Relaxed structures: Al0.25Ga0.75As0.6875P0.3125/GaAs on AlAs(001)

Each layer is strained to the substrate's lattice, and an alloy is one quasirandom cell.

Bulk Al0.25Ga0.75As0.6875P0.3125, strained in its (001) plane (4 Al, 11 As, 12 Ga and 5 P atoms), relaxed in r2SCAN+rVV10:
32
Lattice="8.0115 0 0 0 8.0115 0 0 0 11.0325" pbc="T T T"
Ga 4.008 7.965 0.645
Al 8.011 8.009 0.604
Ga 0.044 4.011 0.654
Ga 3.957 4.05 0.688
P 1.996 4.014 2.032
As 6.012 4.014 2.03
As 1.995 8.003 2.033
As 6.018 8.003 2.028
Ga 6.007 2.004 3.422
Ga 2.005 2.055 3.396
Ga 1.999 5.957 3.406
Ga 6.014 6.007 3.436
As 0.001 2.018 4.827
As 4.006 2.019 4.828
As 0.004 5.993 4.828
As 4.004 5.992 4.828
Al 0.001 8.003 6.204
Ga 4.001 8.011 6.22
Ga 4.053 4.006 6.265
Al 7.965 4.014 6.251
As 1.997 4.012 7.613
P 6.016 4.013 7.624
As 1.993 8.004 7.619
As 6.016 8.005 7.626
Ga 1.963 2.007 9.005
Al 6.051 2.055 8.98
Ga 2.005 6.003 9.034
Ga 6.008 5.957 9.015
P 0 2.02 10.347
As 4.006 2.017 10.345
P 0.002 5.993 10.345
P 4.003 5.993 10.344

A superlattice of the two layers (5 Al, 42 As, 43 Ga and 6 P atoms), relaxed in r2SCAN:
96
Lattice="8.0115 0 0 0 8.0115 0 0 0 33.4624" pbc="T T T"
Al 0.011 0.002 0.653
Ga 3.998 -0.001 0.651
Ga 0.048 4.005 0.684
Ga 3.956 4.005 0.684
As 6.009 0.002 2.039
As 6.006 4.003 2.038
As 2.006 0.002 2.068
P 2.005 4.004 2.05
Ga 6.007 2.005 3.442
Ga 2.006 2.058 3.429
Ga 2.009 5.953 3.421
Ga 6.004 6.006 3.434
As 4.009 2.02 4.848
As 8.01 2.019 4.846
As 0 5.992 4.824
As 4.009 5.991 4.843
Al 0.001 7.999 6.208
Ga 4.002 8.009 6.231
Ga 4.055 4.007 6.278
Al 7.964 4.018 6.257
As 1.995 4.015 7.617
P 6.018 4.014 7.629
As 1.991 8.001 7.623
As 6.018 8.004 7.63
Ga 1.96 2.007 9.004
Al 6.051 2.055 8.979
Ga 2.004 6.003 9.039
Ga 6.009 5.957 9.014
As 4.007 2.017 10.342
P 8.008 2.02 10.343
P -0.001 5.992 10.343
P 4.006 5.992 10.343
Al 8.006 8.009 11.626
Ga 0.043 4.01 11.682
Ga 3.96 4.051 11.718
Ga 4.011 7.964 11.673
As 1.991 8.002 13.042
P 1.994 4.016 13.057
As 6.015 4.015 13.062
As 6.021 8.002 13.058
Ga 2.004 2.047 14.404
Ga 6.007 2.004 14.45
Ga 1.993 5.966 14.421
Ga 6.017 6.007 14.469
As 0.011 2.01 15.836
As 3.994 2.011 15.836
As 3.993 6.001 15.839
As 0.011 6.002 15.858
Ga 0.012 0.005 17.245
Ga 3.994 0.001 17.238
Ga 0.002 4.001 17.259
Ga 4.004 4.005 17.253
As 6.007 0.002 18.638
As 2.005 0.002 18.66
As 2.004 4.004 18.662
As 6.007 4.004 18.657
Ga 2.004 2.003 20.066
Ga 6.007 1.999 20.057
Ga 2.003 6.009 20.062
Ga 6.008 6.012 20.054
As 4.008 2.001 21.47
As 8.01 2.001 21.468
As 4.007 6.01 21.467
As 8.01 6.01 21.466
Ga -0.001 0 22.875
Ga 4.006 -0.001 22.877
Ga 4.007 4.006 22.875
Ga 8.01 4.006 22.874
As 2.002 0 24.282
As 6.009 0 24.282
As 2.003 4.006 24.282
As 6.009 4.006 24.282
Ga 2.003 2.002 25.689
Ga 6.009 2.003 25.687
Ga 2.003 6.01 25.689
Ga 6.009 6.009 25.687
As 4.008 2.001 27.096
As 8.01 2.001 27.096
As 4.008 6.011 27.096
As 8.01 6.01 27.097
Ga 4.01 0 28.508
Ga 8.007 0 28.508
Ga -0.001 4.006 28.5
Ga 4.007 4.006 28.499
As 2.003 0 29.906
As 6.009 0.001 29.927
As 2.004 4.006 29.901
As 6.008 4.006 29.907
Ga 2.005 2.005 31.308
Ga 6.007 2.015 31.327
Ga 2.002 6.007 31.306
Ga 6.01 5.998 31.325
As 0.011 2.01 32.724
As 3.995 2.011 32.723
As 0.011 6.002 32.727
As 3.995 5.999 32.722
